Relaxed structures: P6/mmm YSi2(11-20) on R3m Sb2TeSe2(0001)

1 cell of YSi2(11-20) on 2 of Sb2TeSe2(0001), with [0001] along [1-210]; the film is strained by +3.5% and +1.1% in the plane and −2.0% along its normal. The learned potential PET-MAD placed the film on the substrate, for up to three pairs of terminations. DFT then relaxed up to 6 Å on each side of the interface, with the rest of the substrate held and the rest of the film rigid, and the same atoms of each slab alone.

The interface (12 Sb, 12 Se, 12 Si, 6 Te and 6 Y atoms), relaxed in r2SCAN+rVV10:
48
Lattice="4.1135 0 0 0 7.1247 0 0 0 53.76" pbc="T T F"
Se 0.005 2.375 6.967
Se 2.062 5.937 6.967
Sb 0.002 -0.001 8.462
Sb 2.059 3.562 8.462
Se 2.062 1.19 10.293
Se 0.006 4.752 10.293
Sb 0 2.375 12.142
Sb 2.057 5.937 12.142
Te 0 0 13.911
Te 2.057 3.562 13.911
Se 2.057 1.188 16.899
Se 0 4.75 16.899
Sb 0 2.375 18.406
Sb 2.057 5.937 18.406
Se 0 0 20.213
Se 2.057 3.562 20.213
Sb 2.057 1.188 22.061
Sb 0 4.75 22.061
Te 0 2.375 23.83
Te 2.057 5.937 23.83
Se 0 0 26.818
Se 2.057 3.562 26.818
Sb 2.057 1.188 28.325
Sb 0 4.75 28.325
Se 0 2.379 30.132
Se 2.056 5.938 30.193
Sb 2.056 3.575 31.94
Sb 4.112 7.094 32.027
Te 4.113 4.739 33.747
Te 2.055 1.188 33.802
Si 4.113 3.465 36.799
Si 4.113 5.911 36.792
Y 2.057 1.127 36.994
Si 0 2.309 38.843
Y 2.056 4.69 38.805
Si 0.001 7.061 38.835
Si 4.113 3.525 40.841
Si 4.11 5.855 40.84
Y 2.058 1.132 40.855
Si 4.113 2.291 42.803
Y 2.054 4.691 42.792
Si 0.006 7.087 42.8
Si 4.109 3.485 44.791
Si 4.108 5.898 44.787
Y 2.053 1.13 44.854
Y 2.05 4.698 46.565
Si 0.001 2.378 46.86
Si 4.109 7.008 46.855

The strained slab of P6/mmm YSi2(11-20) alone (12 Si and 6 Y atoms), relaxed in r2SCAN+rVV10:
18
Lattice="4.1135 0 0 0 7.1247 0 0 0 24" pbc="T T F"
Si 0 3.471 6.964
Si 0 5.921 6.964
Y 2.057 1.132 7.224
Si 0.001 2.325 9.017
Y 2.056 4.693 8.991
Si 0.001 7.063 9.018
Y 2.058 1.128 11.03
Si 4.113 3.522 11.023
Si 4.111 5.855 11.019
Si 0 2.29 12.982
Y 2.054 4.69 12.971
Si 0.006 7.086 12.979
Y 2.054 1.129 15.033
Si 4.109 3.484 14.97
Si 4.109 5.897 14.966
Y 2.051 4.697 16.744
Si 0.002 2.377 17.039
Si 4.11 7.007 17.034
